Relaxed crystal structures

NaEu2O3 (Immm), relaxed in r2SCAN:
{"group": "Immm", "cell": {"a": 3.546, "b": 4.826, "c": 10.637}, "sites": [["Na", "2a", 0, 0, 0], ["Eu", "4i", 0, 0, 0.3389], ["O", "2d", 0.5, 0, 0.5], ["O", "4j", 0.5, 0, 0.1857]]}

EuCoO3 (Pnma), relaxed in r2SCAN:
{"group": "Pbnm", "cell": {"a": 5.281, "b": 5.288, "c": 7.549}, "sites": [["Eu", "4c", 0.996, 0.0374, 0.25], ["Co", "4b", 0.5, 0, 0], ["O", "4c", 0.0682, 0.4892, 0.25], ["O", "8d", 0.7019, 0.2976, 0.0345]]}

Eu2TiWO6 (Fm-3m), relaxed in r2SCAN:
{"group": "Fm-3m", "cell": {"a": 7.879}, "sites": [["Eu", "8c", 0.25, 0.25, 0.25], ["Ti", "4a", 0, 0, 0], ["W", "4b", 0.5, 0.5, 0.5], ["O", "24e", 0.2505, 0, 0]]}

Eu2AlSiO6 (Fm-3m), relaxed in r2SCAN:
{"group": "Fm-3m", "cell": {"a": 7.392}, "sites": [["Eu", "8c", 0.25, 0.25, 0.25], ["Al", "4a", 0, 0, 0], ["Si", "4b", 0.5, 0.5, 0.5], ["O", "24e", 0.2572, 0, 0]]}

Eu2AlSiO6 (P4/mmm), relaxed in r2SCAN:
{"group": "P4/mmm", "cell": {"a": 5.22, "c": 3.713}, "sites": [["Eu", "2e", 0, 0.5, 0.5], ["Al", "1a", 0, 0, 0], ["Si", "1c", 0.5, 0.5, 0], ["O", "1b", 0, 0, 0.5], ["O", "1d", 0.5, 0.5, 0.5], ["O", "4j", 0.2602, 0.2602, 0]]}

Eu2AlSiO6 (P4/mmm), relaxed in HSE06:
{"group": "P4/mmm", "cell": {"a": 5.216, "c": 3.708}, "sites": [["Eu", "2e", 0, 0.5, 0.5], ["Al", "1a", 0, 0, 0], ["Si", "1c", 0.5, 0.5, 0], ["O", "1b", 0, 0, 0.5], ["O", "1d", 0.5, 0.5, 0.5], ["O", "4j", 0.2604, 0.2604, 0]]}

Eu2AlTaO6 (Fm-3m), relaxed in HSE06:
{"group": "Fm-3m", "cell": {"a": 7.784}, "sites": [["Eu", "8c", 0.25, 0.25, 0.25], ["Al", "4a", 0, 0, 0], ["Ta", "4b", 0.5, 0.5, 0.5], ["O", "24e", 0.2459, 0, 0]]}

Eu2AlSiO6 (I4/mmm), relaxed in r2SCAN:
{"group": "I4/mmm", "cell": {"a": 5.22, "c": 14.842}, "sites": [["Eu", "4c", 0, 0.5, 0], ["Eu", "4d", 0, 0.5, 0.25], ["Al", "4e", 0, 0, 0.1246], ["Si", "4e", 0, 0, 0.3738], ["O", "2a", 0, 0, 0], ["O", "2b", 0, 0, 0.5], ["O", "4e", 0, 0, 0.2525], ["O", "16m", 0.259, 0.259, 0.1251]]}

Eu2AlSiO6 (C2), relaxed in r2SCAN:
{"group": "C2", "cell": {"a": 10.288, "b": 9.775, "c": 5.593, "beta": 103.86}, "sites": [["Eu", "2a", 0, 0.902, 0], ["Eu", "2b", 0, 0.1002, 0.5], ["Eu", "2a", 0, 0.3246, 0], ["Eu", "2b", 0, 0.6881, 0.5], ["Si", "4c", 0.2913, 0.0893, 0.9938], ["Al", "4c", 0.289, 0.9114, 0.4922], ["O", "4c", 0.1291, 0.1018, 0.9198], ["O", "4c", 0.1164, 0.8946, 0.41], ["O", "4c", 0.3657, 0.2306, 0.0881], ["O", "4c", 0.3759, 0.7664, 0.606], ["O", "4c", 0.3435, 0.0275, 0.7555], ["O", "4c", 0.3441, 0.9821, 0.2317]]}
